Relaxed structures: CsCaP

Hydrostatic pressure was applied to CsCaP. The atoms and the lattice relaxed at each pressure.

CsCaP (P4/nmm), relaxed in MS-PBEl (VASP):
{"group": "P4/nmm", "origin": 2, "cell": {"a": 5.159, "c": 8.249}, "sites": [["Ca", "2a", 0.25, 0.75, 0], ["Cs", "2c", 0.25, 0.25, 0.6278], ["P", "2c", 0.25, 0.25, 0.1706]]}

CsCaP (P4/nmm), relaxed in r2SCAN+D3(BJ)-ATM+SOC (our DFT code):
{"group": "P4/nmm", "origin": 2, "cell": {"a": 5.051, "c": 8.048}, "sites": [["Ca", "2a", 0.25, 0.75, 0], ["Cs", "2c", 0.25, 0.25, 0.6247], ["P", "2c", 0.25, 0.25, 0.1738]]}

CsCaP (P4/nmm), at 2 GPa, relaxed in r2SCAN (our DFT code):
{"group": "P4/nmm", "origin": 2, "cell": {"a": 4.972, "c": 7.888}, "sites": [["Ca", "2a", 0.25, 0.75, 0], ["Cs", "2c", 0.25, 0.25, 0.6236], ["P", "2c", 0.25, 0.25, 0.1783]]}

CsCaP (P4/nmm), at 2 GPa, relaxed in PBEsol (our DFT code):
{"group": "P4/nmm", "origin": 2, "cell": {"a": 4.913, "c": 7.741}, "sites": [["Ca", "2a", 0.25, 0.75, 0], ["Cs", "2c", 0.25, 0.25, 0.624], ["P", "2c", 0.25, 0.25, 0.1816]]}

CsCaP (P4/nmm), at 2 GPa, relaxed in MS-PBEl (VASP):
{"group": "P4/nmm", "origin": 2, "cell": {"a": 5.042, "c": 7.981}, "sites": [["Ca", "2a", 0.25, 0.75, 0], ["Cs", "2c", 0.25, 0.25, 0.6244], ["P", "2c", 0.25, 0.25, 0.1777]]}

CsCaP (P4/nmm), at 2 GPa, relaxed in r2SCAN+D3(BJ)-ATM+SOC (our DFT code):
{"group": "P4/nmm", "origin": 2, "cell": {"a": 4.943, "c": 7.852}, "sites": [["Ca", "2a", 0.25, 0.75, 0], ["Cs", "2c", 0.25, 0.25, 0.6232], ["P", "2c", 0.25, 0.25, 0.1797]]}

CsCaP (P4/nmm), at 4 GPa, relaxed in r2SCAN (our DFT code):
{"group": "P4/nmm", "origin": 2, "cell": {"a": 4.882, "c": 7.745}, "sites": [["Ca", "2a", 0.25, 0.75, 0], ["Cs", "2c", 0.25, 0.25, 0.6232], ["P", "2c", 0.25, 0.25, 0.1828]]}

CsCaP (P4/nmm), at 4 GPa, relaxed in PBEsol (our DFT code):
{"group": "P4/nmm", "origin": 2, "cell": {"a": 4.821, "c": 7.61}, "sites": [["Ca", "2a", 0.25, 0.75, 0], ["Cs", "2c", 0.25, 0.25, 0.6237], ["P", "2c", 0.25, 0.25, 0.1865]]}

CsCaP (P4/nmm), at 4 GPa, relaxed in MS-PBEl (VASP):
{"group": "P4/nmm", "origin": 2, "cell": {"a": 4.937, "c": 7.822}, "sites": [["Ca", "2a", 0.25, 0.75, 0], ["Cs", "2c", 0.25, 0.25, 0.6236], ["P", "2c", 0.25, 0.25, 0.1832]]}

CsCaP (P4/nmm), at 4 GPa, relaxed in r2SCAN+D3(BJ)-ATM+SOC (our DFT code):
{"group": "P4/nmm", "origin": 2, "cell": {"a": 4.855, "c": 7.716}, "sites": [["Ca", "2a", 0.25, 0.75, 0], ["Cs", "2c", 0.25, 0.25, 0.623], ["P", "2c", 0.25, 0.25, 0.1841]]}

CsCaP (P4/nmm), at 8 GPa, relaxed in r2SCAN (our DFT code):
{"group": "P4/nmm", "origin": 2, "cell": {"a": 4.741, "c": 7.545}, "sites": [["Ca", "2a", 0.25, 0.75, 0], ["Cs", "2c", 0.25, 0.25, 0.6233], ["P", "2c", 0.25, 0.25, 0.1896]]}

CsCaP (P4/nmm), at 8 GPa, relaxed in PBEsol (our DFT code):
{"group": "P4/nmm", "origin": 2, "cell": {"a": 4.676, "c": 7.431}, "sites": [["Ca", "2a", 0.25, 0.75, 0], ["Cs", "2c", 0.25, 0.25, 0.6238], ["P", "2c", 0.25, 0.25, 0.1936]]}

CsCaP (P4/nmm), at 8 GPa, relaxed in LDA (VASP):
{"group": "P4/nmm", "origin": 2, "cell": {"a": 4.629, "c": 7.395}, "sites": [["Ca", "2a", 0.25, 0.75, 0], ["Cs", "2c", 0.25, 0.25, 0.6235], ["P", "2c", 0.25, 0.25, 0.1944]]}

CsCaP (P4/nmm), at 8 GPa, relaxed in MS-PBEl (VASP):
{"group": "P4/nmm", "origin": 2, "cell": {"a": 4.787, "c": 7.593}, "sites": [["Ca", "2a", 0.25, 0.75, 0], ["Cs", "2c", 0.25, 0.25, 0.6236], ["P", "2c", 0.25, 0.25, 0.1904]]}

CsCaP (P4/nmm), at 8 GPa, relaxed in r2SCAN+D3(BJ)-ATM+SOC (our DFT code):
{"group": "P4/nmm", "origin": 2, "cell": {"a": 4.718, "c": 7.523}, "sites": [["Ca", "2a", 0.25, 0.75, 0], ["Cs", "2c", 0.25, 0.25, 0.6232], ["P", "2c", 0.25, 0.25, 0.1906]]}
